Relaxed structures from a DFT study of interstitial N at the coincidence interface of Al-terminated θ-CuAl2(001) with O-terminated α-quartz SiO2(0001)

They can include metastable forms and reference structures, such as a clean host or a free molecule. Learned potentials proposed many of the starting structures, and made any amorphous part.

A periodic cell (Al60Cu30NO60Si25), relaxed in r2SCAN with the first 33 atoms held:
176
Lattice="6.0007 6.0007 0 -12.0015 6.0007 0 0.1169 0.6609 22.6178" pbc="T T T"
Al 0.619 3.66 0.053
Al -5.55 5.508 0.087
Al 3.239 3.536 0.199
Al -7.924 4.222 0.271
Cu -5.971 8.107 0.367
Cu 0.267 1.267 0.821
Al 4.254 6.035 0.824
Al -0.19 6.169 0.822
Cu -5.81 2.96 0.87
Al -7.875 6.956 1.012
Cu -3.74 4.125 1.244
Al -4.161 9.247 1.242
Si 0.973 8.276 19.82
Si -8.948 5.575 20.029
Si -3.844 6.82 20.084
Si -0.735 3.488 20.204
Si -7.188 10.127 20.227
O -0.461 8.734 20.315
O -10.153 6.341 20.795
O -2.442 6.659 20.939
O -5.091 6.608 21.023
O 2.003 7.923 21.016
O -8.457 9.69 21.11
O -2.273 10.514 21.092
O 0.512 3.317 21.195
O -2.027 3.926 21.155
Al -1.923 8.589 21.187
O -5.868 10.186 21.176
Cu -9.641 8.009 22.038
Al -5.25 11.638 22.083
Al -3.192 2.905 22.272
Al -2.028 5.475 22.258
Cu 2.129 6.307 22.436
Cu -2.004 7.808 1.081
Cu -9.872 5.682 1.407
Cu -1.145 3.622 1.751
Cu -4.201 6.754 1.753
Cu 1.933 7.038 1.815
Cu -7.164 9.695 1.961
Al -2.239 5.673 2.872
Al 0.846 4.806 3
Al -5.196 4.773 3.091
Al -6.136 7.694 3.101
Al -0.212 7.713 3.115
Al -0.284 1.658 3.157
Al 2.736 2.856 3.216
Al -3.192 2.85 3.269
Al 3.792 5.646 3.347
Al -8.087 5.75 3.289
Al -3.003 8.565 3.331
Al -5.055 10.51 3.379
Cu -10.203 6.709 4.149
Cu -7.093 3.728 4.217
Cu -1.112 3.761 4.252
Cu -4.154 6.691 4.335
Cu 1.829 6.753 4.295
Cu -7.157 9.681 4.428
Al -2.08 1.699 5.51
Al 0.906 2.718 5.483
Al -5.066 2.801 5.47
Al -3.142 4.718 5.485
Al -6.181 5.788 5.466
Al -0.15 5.76 5.469
Al -8.177 7.676 5.515
Al -3.207 10.628 5.489
Al -6.231 11.775 5.543
Al 2.741 4.639 5.645
Al -2.065 7.583 5.576
Al -5.135 8.731 5.595
Cu -1.094 3.748 6.649
Cu -1.127 9.712 6.574
Cu -10.173 6.671 6.674
Cu 1.906 6.745 6.745
Cu -4.167 6.734 6.772
Cu -7.232 9.708 6.863
Al -7.979 5.808 7.638
Al -3.119 2.829 7.794
Al -5.086 4.686 7.806
Al -0.146 7.611 7.769
Al -3.165 8.748 7.858
Al -5.193 10.613 7.862
Al -0.096 1.71 7.99
Al 0.873 4.814 7.965
Al -2.221 5.732 7.991
Al 3.904 5.827 7.992
Al -6.15 7.778 8.024
Al -9.281 8.687 8.02
Cu -1.029 9.537 8.882
Cu -1.173 3.787 9.027
Cu -10.067 6.379 9.082
Cu 1.944 7.007 9.242
Cu -4.248 6.763 9.302
Cu -7.277 9.752 9.399
Al -7.974 7.313 10.045
Al -8.578 4.765 10.095
Al -5.952 5.2 10.295
Al -2.499 8.046 10.409
Al 0.695 3.845 10.468
Al -2.468 2.51 10.568
Al 0.171 8.124 10.585
Al -5.623 11.07 10.593
Al 3.301 5.625 10.755
Al -5.603 8.093 10.88
Al -1.538 5.318 10.993
Al -10.423 7.64 11.063
N -1.221 7.086 11.215
O -5.395 3.82 11.547
O -2.644 9.641 11.539
O -2.78 4.013 11.739
O 4.105 7.16 11.722
O -8.792 7.531 11.798
O -5.107 9.708 11.755
O -0.081 4.721 11.925
O -11.471 6.403 11.917
O 2.408 5.254 12.213
O -6.292 7.548 12.432
Si -4.176 4.103 12.615
Si -3.775 9.571 12.71
Si -0.745 0.842 12.855
Si 1.025 5.289 12.996
Si -7.748 7.773 13.034
O -4.329 5.58 13.235
O -3.605 8.133 13.396
O 0.543 6.722 13.598
O -8.034 9.247 13.624
O -0.404 2.165 13.669
O -4.176 2.99 13.779
O -3.719 10.772 13.758
O 5.018 5.615 13.855
O 1.108 4.238 14.227
O -8.055 6.744 14.229
Si -3.888 6.778 14.23
Si 1.09 7.829 14.647
Si -7.41 10.285 14.676
Si 0.06 3.184 14.837
Si -8.851 5.533 14.898
O -2.536 6.301 14.981
O -1.251 3.979 15.314
O -5.03 7.105 15.316
O -6.173 9.524 15.413
O -7.786 4.488 15.478
O 2.176 7.073 15.561
O -0.071 8.497 15.562
O 3.545 4.752 15.795
O 0.767 2.369 16.017
Si -1.991 5.208 16.047
O -9.873 6.086 16.01
Si -5.666 8.242 16.274
Si -0.867 9.596 16.451
Si 2.734 5.922 16.553
O -3.239 4.519 16.799
Si -10.508 7.259 16.931
O -0.965 5.98 17.025
O -6.856 7.485 17.068
O -5.826 4.558 17.23
O 1.524 5.153 17.312
O -4.525 8.794 17.279
O 3.741 6.731 17.511
O -1.896 8.908 17.513
O -9.337 7.974 17.795
Si -4.371 4.637 17.938
O -11.637 6.603 17.876
Si 0.217 5.707 18.105
Si -3.316 9.215 18.231
Si -7.815 7.802 18.341
Si 4.925 6.785 18.595
O -4.06 6.051 18.683
O -3.433 10.745 18.714
O 0.74 7.044 18.801
O -4.257 3.448 18.995
O -7.134 9.127 18.955
O -0.403 4.677 19.164
O -1.129 2.19 19.362
O -7.849 6.637 19.469
O 4.657 5.632 19.667
O -3.405 8.386 19.668

A periodic cell (Al60Cu30NO60Si25), relaxed in r2SCAN with the first 33 atoms held:
176
Lattice="6.0007 6.0007 0 -12.0015 6.0007 0 0.1169 0.6609 22.6178" pbc="T T T"
Al 0.619 3.66 0.053
Al -5.55 5.508 0.087
Al 3.239 3.536 0.199
Al -7.924 4.222 0.271
Cu -5.971 8.107 0.367
Cu 0.267 1.267 0.821
Al 4.254 6.035 0.824
Al -0.19 6.169 0.822
Cu -5.81 2.96 0.87
Al -7.875 6.956 1.012
Cu -3.74 4.125 1.244
Al -4.161 9.247 1.242
Si 0.973 8.276 19.82
Si -8.948 5.575 20.029
Si -3.844 6.82 20.084
Si -0.735 3.488 20.204
Si -7.188 10.127 20.227
O -0.461 8.734 20.315
O -10.153 6.341 20.795
O -2.442 6.659 20.939
O -5.091 6.608 21.023
O 2.003 7.923 21.016
O -8.457 9.69 21.11
O -2.273 10.514 21.092
O 0.512 3.317 21.195
O -2.027 3.926 21.155
Al -1.923 8.589 21.187
O -5.868 10.186 21.176
Cu -9.641 8.009 22.038
Al -5.25 11.638 22.083
Al -3.192 2.905 22.272
Al -2.028 5.475 22.258
Cu 2.129 6.307 22.436
Cu -2.008 7.806 1.092
Cu -9.868 5.676 1.4
Cu -1.136 3.621 1.739
Cu -4.217 6.763 1.775
Cu 1.936 7.041 1.795
Cu -7.151 9.717 1.973
Al -2.232 5.675 2.852
Al 0.874 4.788 2.969
Al -5.183 4.771 3.106
Al -6.148 7.711 3.131
Al -0.22 7.731 3.102
Al -0.222 1.676 3.159
Al -3.175 2.841 3.229
Al 2.766 2.866 3.249
Al -8.092 5.76 3.304
Al -3.005 8.596 3.346
Al 3.837 5.68 3.358
Al -5.037 10.544 3.403
Cu -7.094 3.75 4.234
Cu -1.1 3.767 4.226
Cu -10.177 6.734 4.22
Cu 1.829 6.758 4.252
Cu -4.156 6.713 4.352
Cu -7.141 9.703 4.456
Al -2.053 1.696 5.445
Al -5.076 2.82 5.402
Al -3.121 4.755 5.424
Al -0.161 5.788 5.396
Al 0.928 2.752 5.491
Al -6.183 5.811 5.485
Al -8.156 7.685 5.549
Al -3.21 10.669 5.527
Al 2.752 4.666 5.617
Al -2.067 7.619 5.579
Al -5.126 8.753 5.634
Al -6.189 11.778 5.588
Cu -1.072 3.756 6.636
Cu -1.137 9.719 6.591
Cu 1.902 6.76 6.701
Cu -10.134 6.742 6.767
Cu -4.125 6.756 6.802
Cu -7.274 9.668 6.899
Al -3.28 2.969 7.497
Al -7.982 5.797 7.705
Al -0.142 7.643 7.736
Al -0.15 1.661 7.907
Al -5.155 4.819 7.875
Al 3.961 5.849 7.897
Al -5.187 10.605 7.911
Al 0.609 5.024 7.953
Al -2.154 5.728 7.98
Al -3.141 8.737 7.953
Al -6.1 7.723 8.066
Al -9.372 8.797 8.305
Cu -0.997 9.579 8.905
Cu -1.485 3.56 9.001
N 1.601 4.142 9.239
Cu -10.095 6.388 9.169
Cu 2.245 7.279 9.159
Cu -4.112 6.772 9.4
Cu -7.174 9.611 9.375
Al -8.636 4.689 10.124
Al -8.043 7.298 10.153
Al 2.912 5.073 10.261
Al -6.025 5.376 10.331
Al -2.124 7.934 10.438
Al 0.546 8.507 10.356
Al 0.344 3.547 10.501
Al -5.671 10.994 10.621
Al -1.797 5.298 10.816
Al -2.473 2.421 10.862
Al -5.613 8.12 10.889
Al -10.543 7.508 11.264
O -5.391 3.976 11.553
O -2.506 9.525 11.573
O -0.22 4.911 11.707
O -4.98 9.674 11.74
O -2.82 4.072 11.812
O 2.31 5.198 11.907
O -11.687 6.258 11.945
O -8.865 7.51 11.912
O 3.962 7.407 12.209
O -6.332 7.658 12.454
Si -4.21 4.199 12.67
Si -3.668 9.547 12.718
Si 0.976 5.366 12.763
Si -0.806 0.834 13.022
Si -7.774 7.813 13.099
O -4.389 5.676 13.256
O 0.583 6.839 13.371
O -3.528 8.159 13.502
O -8.11 9.276 13.69
O -3.628 10.813 13.697
O -0.058 2.026 13.797
O -4.236 3.099 13.841
O 1.04 4.375 14.05
O 4.979 5.627 14.05
O -7.963 6.757 14.297
Si -3.851 6.789 14.29
Si 1.063 7.83 14.577
Si 0.2 3.238 14.821
Si -7.452 10.262 14.776
Si -8.825 5.555 14.903
O -2.494 6.209 14.946
O -1.183 3.908 15.323
O -4.963 7.091 15.404
O -7.812 4.475 15.515
O 2.11 6.998 15.479
O -0.13 8.435 15.512
O -6.208 9.463 15.454
O 3.508 4.693 15.913
O 1.015 2.593 16.045
Si -1.954 5.135 16.037
O -9.887 6.14 15.961
Si -5.657 8.215 16.329
Si -0.867 9.555 16.437
Si 2.695 5.928 16.556
O -3.204 4.473 16.806
Si -10.47 7.331 16.904
O -0.972 5.957 17.016
O -6.824 7.426 17.123
O -5.789 4.497 17.19
O 1.503 5.168 17.34
O -4.53 8.817 17.314
O 3.679 6.796 17.492
O -1.888 8.883 17.523
O -11.692 6.701 17.75
Si -4.35 4.619 17.93
O -9.306 7.911 17.867
Si 0.195 5.715 18.115
Si -3.301 9.218 18.242
Si -7.781 7.765 18.389
Si 4.902 6.809 18.545
O -4.058 6.043 18.678
O -3.416 10.755 18.705
O 0.713 7.06 18.794
O -4.248 3.449 19.008
O -7.104 9.096 18.984
O -0.421 4.689 19.178
O -1.132 2.184 19.372
O -7.808 6.614 19.526
O 4.687 5.608 19.584
O -3.401 8.39 19.678

A periodic cell (Al60Cu30O60Si25), relaxed in r2SCAN with the first 33 atoms held:
175
Lattice="6.0007 6.0007 0 -12.0015 6.0007 0 0.1169 0.6609 22.6178" pbc="T T T"
Al 0.619 3.66 0.053
Al -5.55 5.508 0.087
Al 3.239 3.536 0.199
Al -7.924 4.222 0.271
Cu -5.971 8.107 0.367
Cu 0.267 1.267 0.821
Al 4.254 6.035 0.824
Al -0.19 6.169 0.822
Cu -5.81 2.96 0.87
Al -7.875 6.956 1.012
Cu -3.74 4.125 1.244
Al -4.161 9.247 1.242
Si 0.973 8.276 19.82
Si -8.948 5.575 20.029
Si -3.844 6.82 20.084
Si -0.735 3.488 20.204
Si -7.188 10.127 20.227
O -0.461 8.734 20.315
O -10.153 6.341 20.795
O -2.442 6.659 20.939
O -5.091 6.608 21.023
O 2.003 7.923 21.016
O -8.457 9.69 21.11
O -2.273 10.514 21.092
O 0.512 3.317 21.195
O -2.027 3.926 21.155
Al -1.923 8.589 21.187
O -5.868 10.186 21.176
Cu -9.641 8.009 22.038
Al -5.25 11.638 22.083
Al -3.192 2.905 22.272
Al -2.028 5.475 22.258
Cu 2.129 6.307 22.436
Cu -2.005 7.805 1.088
Cu -9.872 5.681 1.411
Cu -1.143 3.588 1.75
Cu -4.2 6.744 1.764
Cu 1.935 7.02 1.816
Cu -7.165 9.682 1.965
Al -2.23 5.651 2.865
Al 0.847 4.782 2.987
Al -5.193 4.754 3.098
Al -6.132 7.681 3.113
Al -0.207 7.696 3.114
Al -0.269 1.629 3.164
Al 2.745 2.84 3.229
Al -3.194 2.825 3.263
Al -8.078 5.729 3.288
Al -3.011 8.555 3.339
Al 3.799 5.623 3.352
Al -5.051 10.499 3.385
Cu -7.092 3.708 4.222
Cu -1.108 3.734 4.247
Cu -10.186 6.69 4.163
Cu -4.147 6.668 4.348
Cu 1.828 6.721 4.297
Cu -7.146 9.66 4.434
Al -2.078 1.669 5.503
Al 0.917 2.692 5.488
Al -5.061 2.774 5.463
Al -3.134 4.69 5.479
Al -0.142 5.723 5.475
Al -6.168 5.76 5.491
Al -8.153 7.653 5.525
Al -3.2 10.604 5.497
Al -2.068 7.57 5.582
Al -5.121 8.703 5.607
Al -6.215 11.753 5.56
Al 2.761 4.609 5.662
Cu -1.087 3.711 6.641
Cu -1.124 9.677 6.578
Cu -10.148 6.647 6.681
Cu -4.146 6.703 6.793
Cu 1.91 6.703 6.751
Cu -7.197 9.679 6.866
Al -7.968 5.78 7.662
Al -0.169 7.57 7.736
Al -3.151 2.809 7.774
Al -5.067 4.674 7.845
Al -2.171 5.703 7.948
Al -3.15 8.706 7.926
Al -5.149 10.585 7.882
Al -0.043 1.711 8.003
Al 0.88 4.755 8.008
Al 3.987 5.834 7.987
Al -6.114 7.722 8.044
Al -9.253 8.673 8.039
Cu -1.012 9.561 8.88
Cu -1.247 3.706 9.008
Cu -10.056 6.393 9.1
Cu 2.015 6.957 9.217
Cu -4.139 6.786 9.364
Cu -7.221 9.659 9.38
Al -8.619 4.699 10.097
Al -8.002 7.29 10.1
Al -6.007 5.37 10.276
Al 0.542 8.521 10.323
Al -2.151 7.938 10.419
Al 0.501 3.835 10.507
Al 2.974 5.019 10.454
Al -5.637 11.072 10.583
Al -2.478 2.441 10.675
Al -1.76 5.328 10.845
Al -5.6 8.166 10.857
Al -10.482 7.661 11.081
O -5.393 3.983 11.529
O -2.519 9.547 11.549
O -2.827 4.071 11.729
O -4.995 9.735 11.722
O -0.221 4.97 11.829
O -8.845 7.57 11.827
O -11.585 6.41 11.851
O -1.964 1.426 12.006
O 2.337 5.309 12.079
O -6.324 7.666 12.407
Si -4.191 4.218 12.623
Si -3.679 9.587 12.697
Si -0.759 0.918 12.906
Si 0.965 5.445 12.881
Si -7.772 7.859 13.036
O -4.345 5.704 13.204
O 0.533 6.914 13.446
O -3.544 8.197 13.477
O -8.073 9.336 13.611
O -0.114 2.145 13.718
O -3.628 10.846 13.681
O -4.216 3.15 13.824
O 5.04 5.68 13.914
O 1.026 4.448 14.16
O -8.008 6.825 14.245
Si -3.871 6.826 14.262
Si 1.066 7.922 14.607
Si -7.423 10.342 14.685
Si 0.144 3.278 14.829
Si -8.836 5.612 14.876
O -2.53 6.272 14.973
O -1.246 3.942 15.31
O -5.019 7.132 15.341
O -6.209 9.532 15.414
O -7.806 4.561 15.51
O 2.121 7.098 15.502
O -0.119 8.532 15.536
O 3.525 4.798 15.803
O -9.903 6.177 15.941
O 0.916 2.576 16.047
Si -1.994 5.173 16.041
Si -5.688 8.262 16.284
Si 2.697 5.976 16.525
Si -0.891 9.63 16.45
O -3.249 4.498 16.792
Si -10.501 7.343 16.903
O -0.991 5.966 17.026
O -6.866 7.482 17.072
O -5.832 4.561 17.24
O 1.501 5.193 17.287
O -4.556 8.822 17.292
O 3.679 6.798 17.502
O -1.92 8.924 17.501
O -11.692 6.684 17.769
O -9.333 7.949 17.848
Si -4.372 4.633 17.938
Si 0.199 5.713 18.1
Si -3.334 9.227 18.233
Si -7.805 7.785 18.362
Si 4.899 6.807 18.555
O -4.053 6.047 18.683
O -3.45 10.756 18.715
O 0.718 7.047 18.804
O -4.256 3.445 18.996
O -7.114 9.1 18.98
O -0.399 4.668 19.158
O -1.137 2.18 19.382
O -7.825 6.614 19.484
O 4.677 5.61 19.596
O -3.408 8.388 19.666

A slab (Al60Cu30NO60Si25, net moment 0.7 μB), relaxed in r2SCAN with the first 33 atoms held:
176
Lattice="6.0007 6.0007 0 -12.0015 6.0007 0 0 0 34.44" pbc="T T F"
Si 0.973 8.276 14.96
Si -8.948 5.575 15.169
Si -3.844 6.82 15.224
Si -0.735 3.488 15.343
Si -7.188 10.127 15.366
O -0.461 8.734 15.455
O -10.153 6.341 15.935
O -2.442 6.659 16.078
O 3.544 3.689 16.25
O -8.274 4.513 16.232
O -5.091 6.608 16.162
O 2.003 7.923 16.155
O 0.512 3.317 16.334
O -2.027 3.926 16.295
Al -1.923 8.589 16.326
O -5.868 10.186 16.315
Al -11.251 5.637 17.222
Cu -9.641 8.009 17.177
Al -3.192 2.905 17.411
Al -2.028 5.475 17.397
Cu 2.129 6.307 17.576
Al 0.736 4.32 17.81
Al -5.433 6.169 17.845
Al 3.356 4.197 17.956
Al -7.807 4.883 18.028
Cu -5.854 8.768 18.124
Cu 0.384 1.928 18.578
Cu -5.693 3.621 18.627
Al 4.371 6.695 18.581
Al -0.073 6.829 18.58
Al -7.758 7.617 18.769
Cu -3.624 4.786 19.001
Al -4.044 9.908 18.999
N -3.687 10.774 5.71
O -8.669 4.97 6.143
O -4.49 9.534 6.452
O -0.538 0.75 6.564
O -3.303 3.995 6.575
O -7.886 7.768 6.611
O 1.576 5.669 6.727
O -11.086 6.659 7.26
O -2.212 4.086 7.761
O 2.665 5.755 7.909
Si -4.492 9.133 8.001
Si -3.799 4.055 8.116
Si -0.433 0.533 8.162
Si 1.119 5.358 8.249
Si -7.532 7.879 8.158
O -5.966 8.434 8.32
O -3.489 7.902 8.427
O -4.463 5.385 8.725
O -4.452 2.778 8.804
O 0.749 3.896 8.758
O -8.023 6.452 8.864
O -3.909 10.405 8.917
O -6.727 11.148 8.885
O 0.292 6.469 9.086
O -8.305 8.992 9.096
O -0.746 1.722 9.199
Si -3.854 6.717 9.441
Si -8.946 5.437 9.735
Si -0.075 3.034 9.85
Si 0.877 7.771 9.867
Si -7.509 10.146 9.877
O -2.502 6.283 10.206
O -1.244 3.95 10.459
O -4.939 7.195 10.543
O -7.903 4.598 10.657
O 3.414 4.999 10.714
O -0.28 8.534 10.677
O -9.914 6.249 10.786
O 1.983 7.236 10.909
O -6.424 9.494 10.902
O 0.899 2.575 11.058
Si -1.945 5.175 11.218
Si -5.68 8.213 11.53
Si -6.96 3.688 11.565
Si 2.702 6.029 11.702
Si -10.459 7.328 11.855
O -3.184 4.487 12.001
O -0.906 5.942 12.187
O -5.81 4.556 12.326
O -6.75 7.313 12.348
O 1.601 5.15 12.527
O -4.566 8.806 12.539
O 3.77 6.761 12.653
O -1.908 8.984 12.702
O 0.399 0.69 12.838
O -9.271 7.895 12.822
Si -4.375 4.635 13.064
Si 0.264 5.688 13.264
Si -3.326 9.24 13.408
Si -7.802 7.754 13.482
Si -0.99 0.795 13.663
O -4.061 6.051 13.834
O -9.472 4.771 13.876
O 0.754 7.031 13.977
O -7.176 9.107 14.112
O -4.282 3.473 14.164
O -0.386 4.695 14.35
O -1.066 2.169 14.514
O -7.861 6.658 14.683
O 4.78 5.624 14.751
O -3.389 8.403 14.862
Cu -1.886 8.473 18.867
Cu -9.753 6.346 19.189
Cu -1.036 4.269 19.514
Cu -4.09 7.399 19.542
Cu 2.036 7.693 19.586
Cu -7.027 10.354 19.697
Al -2.117 6.317 20.629
Al 0.944 5.434 20.755
Al -6.023 8.334 20.85
Al -0.189 2.288 20.899
Al 2.867 3.498 20.921
Al -5.124 5.413 20.864
Al -0.109 8.396 20.877
Al -3.11 3.507 21.032
Al 3.9 6.301 21.072
Al -7.959 6.365 21.063
Al -2.882 9.222 21.11
Al -4.901 11.161 21.144
Cu -10.081 7.372 21.898
Cu -1.022 4.392 22.005
Cu 1.915 7.399 22.038
Cu -6.997 4.369 22.103
Cu -4.046 7.322 22.096
Cu -7.019 10.318 22.119
Al 1.008 3.382 23.193
Al -3.051 5.334 23.241
Al -0.076 6.393 23.221
Al -8.036 8.296 23.236
Al -0.097 0.411 23.265
Al -2.004 2.322 23.258
Al -4.99 3.435 23.293
Al -9.075 5.293 23.316
Al 2.879 5.277 23.32
Al -6.079 6.403 23.319
Al -4.989 9.365 23.325
Al -1.964 8.284 23.392
Cu -1.022 4.353 24.422
Cu -10.057 7.345 24.429
Cu 1.963 7.356 24.446
Cu -7.03 4.358 24.537
Cu -4.042 7.341 24.515
Cu -7.044 10.332 24.5
Al -0.089 2.296 25.599
Al -3.08 3.411 25.616
Al 2.895 3.376 25.639
Al 1.013 5.3 25.613
Al -1.971 6.383 25.637
Al 4.006 6.397 25.64
Al -4.986 5.297 25.698
Al -8.01 6.417 25.657
Al -6.102 8.301 25.691
Al -0.07 8.293 25.668
Al -3.096 9.405 25.708
Al -4.999 11.305 25.651
Cu -1.031 4.335 26.878
Cu -10.065 7.349 26.918
Cu 1.973 7.347 26.908
Cu -7.055 10.355 26.945
Cu -7.036 4.341 26.993
Cu -4.046 7.348 26.976
Al -0.131 0.43 27.884
Al -1.965 2.287 27.868
Al -4.911 3.431 27.892
Al 1.018 3.425 27.872
Al -9.133 5.287 27.909
Al -3.077 5.258 27.891
Al 2.853 5.264 27.873
Al -0.048 6.344 27.916
Al -6.183 6.478 27.894
Al -1.897 8.188 27.88
Al -8.03 8.311 27.921
Al -4.966 9.453 27.913

A slab (Al60Cu30O60Si25, net moment 3.7 μB), relaxed in r2SCAN with the first 33 atoms held:
175
Lattice="6.0007 6.0007 0 -12.0015 6.0007 0 0 0 34.44" pbc="T T F"
Si 0.973 8.276 14.96
Si -8.948 5.575 15.169
Si -3.844 6.82 15.224
Si -0.735 3.488 15.343
Si -7.188 10.127 15.366
O -0.461 8.734 15.455
O -10.153 6.341 15.935
O -2.442 6.659 16.078
O 3.544 3.689 16.25
O -8.274 4.513 16.232
O -5.091 6.608 16.162
O 2.003 7.923 16.155
O 0.512 3.317 16.334
O -2.027 3.926 16.295
Al -1.923 8.589 16.326
O -5.868 10.186 16.315
Al -11.251 5.637 17.222
Cu -9.641 8.009 17.177
Al -3.192 2.905 17.411
Al -2.028 5.475 17.397
Cu 2.129 6.307 17.576
Al 0.736 4.32 17.81
Al -5.433 6.169 17.845
Al 3.356 4.197 17.956
Al -7.807 4.883 18.028
Cu -5.854 8.768 18.124
Cu 0.384 1.928 18.578
Cu -5.693 3.621 18.627
Al 4.371 6.695 18.581
Al -0.073 6.829 18.58
Al -7.758 7.617 18.769
Cu -3.624 4.786 19.001
Al -4.044 9.908 18.999
O -9.976 5.302 5.938
O -4.34 9.506 6.427
O -0.774 0.768 6.558
O -3.28 3.982 6.576
O -7.903 7.73 6.613
O 1.66 5.674 6.766
O 0.711 0.781 7.113
O -2.203 4.077 7.774
O 2.696 5.769 7.99
Si -4.462 9.155 7.979
Si -0.549 0.555 8.147
Si -3.795 4.065 8.109
Si -7.51 7.878 8.152
Si 1.136 5.364 8.268
O -5.953 8.457 8.284
O -3.475 7.929 8.457
O -4.452 5.403 8.704
O -4.458 2.795 8.805
O 0.75 3.9 8.758
O -8.004 6.461 8.874
O -3.925 10.438 8.916
O -6.71 11.161 8.886
O 0.291 6.479 9.079
O -8.29 9.001 9.077
O -0.772 1.739 9.205
Si -3.856 6.729 9.441
Si -8.94 5.445 9.733
Si -0.08 3.045 9.854
Si 0.879 7.78 9.863
Si -7.499 10.149 9.87
O -2.512 6.291 10.219
O -1.238 3.967 10.466
O -4.959 7.186 10.535
O -7.902 4.591 10.648
O 3.425 5 10.711
O -0.274 8.531 10.687
O -9.895 6.26 10.794
O 1.994 7.236 10.893
O -6.417 9.496 10.894
O 0.896 2.573 11.051
Si -1.951 5.184 11.227
Si -5.683 8.21 11.526
Si -6.96 3.689 11.565
Si 2.705 6.031 11.696
Si -10.457 7.333 11.858
O -3.185 4.484 12.005
O -0.914 5.952 12.198
O -5.813 4.561 12.326
O -6.76 7.318 12.343
O 1.596 5.154 12.512
O -4.564 8.799 12.534
O 3.767 6.761 12.652
O -1.908 8.988 12.704
O 0.396 0.693 12.835
O -9.279 7.908 12.831
Si -4.379 4.636 13.065
Si 0.264 5.69 13.263
Si -3.328 9.24 13.407
Si -7.806 7.758 13.483
Si -0.991 0.795 13.662
O -4.063 6.052 13.833
O -9.477 4.77 13.878
O 0.76 7.028 13.979
O -7.174 9.107 14.113
O -4.284 3.474 14.165
O -0.381 4.692 14.348
O -1.068 2.169 14.514
O 4.78 5.624 14.749
O -7.862 6.657 14.68
O -3.389 8.403 14.861
Cu -1.886 8.473 18.867
Cu -9.753 6.346 19.189
Cu -1.036 4.269 19.514
Cu -4.09 7.399 19.542
Cu 2.036 7.694 19.586
Cu -7.026 10.354 19.697
Al -2.117 6.317 20.629
Al 0.944 5.434 20.755
Al -6.023 8.334 20.85
Al -0.189 2.289 20.899
Al 2.867 3.499 20.921
Al -5.124 5.413 20.864
Al -0.109 8.397 20.877
Al -3.11 3.507 21.032
Al 3.901 6.301 21.072
Al -7.959 6.366 21.063
Al -2.882 9.223 21.11
Al -4.901 11.162 21.144
Cu -10.081 7.372 21.898
Cu -1.022 4.392 22.005
Cu 1.915 7.4 22.038
Cu -6.997 4.369 22.103
Cu -4.046 7.323 22.096
Cu -7.019 10.318 22.119
Al 1.008 3.382 23.193
Al -3.051 5.335 23.241
Al -0.076 6.393 23.221
Al -8.036 8.296 23.236
Al -0.097 0.411 23.265
Al -2.004 2.322 23.258
Al -4.99 3.435 23.293
Al -9.075 5.293 23.316
Al 2.879 5.277 23.32
Al -6.079 6.403 23.319
Al -4.989 9.365 23.325
Al -1.964 8.285 23.392
Cu -1.022 4.353 24.422
Cu -10.057 7.345 24.429
Cu 1.963 7.356 24.447
Cu -7.029 4.358 24.537
Cu -4.042 7.341 24.515
Cu -7.044 10.332 24.5
Al -0.089 2.296 25.599
Al -3.08 3.412 25.616
Al 2.895 3.376 25.639
Al 1.013 5.3 25.613
Al -1.97 6.383 25.637
Al 4.006 6.398 25.64
Al -4.986 5.298 25.698
Al -8.01 6.417 25.657
Al -6.102 8.302 25.691
Al -0.07 8.293 25.668
Al -3.096 9.406 25.708
Al -4.999 11.305 25.651
Cu -1.031 4.335 26.878
Cu -10.065 7.35 26.918
Cu 1.973 7.348 26.908
Cu -7.055 10.355 26.945
Cu -7.036 4.341 26.993
Cu -4.046 7.348 26.976
Al -0.131 0.43 27.884
Al -1.965 2.287 27.868
Al -4.911 3.431 27.892
Al 1.018 3.425 27.872
Al -9.133 5.287 27.909
Al -3.077 5.259 27.891
Al 2.853 5.264 27.873
Al -0.048 6.345 27.916
Al -6.183 6.478 27.894
Al -1.896 8.189 27.88
Al -8.03 8.311 27.921
Al -4.966 9.454 27.913
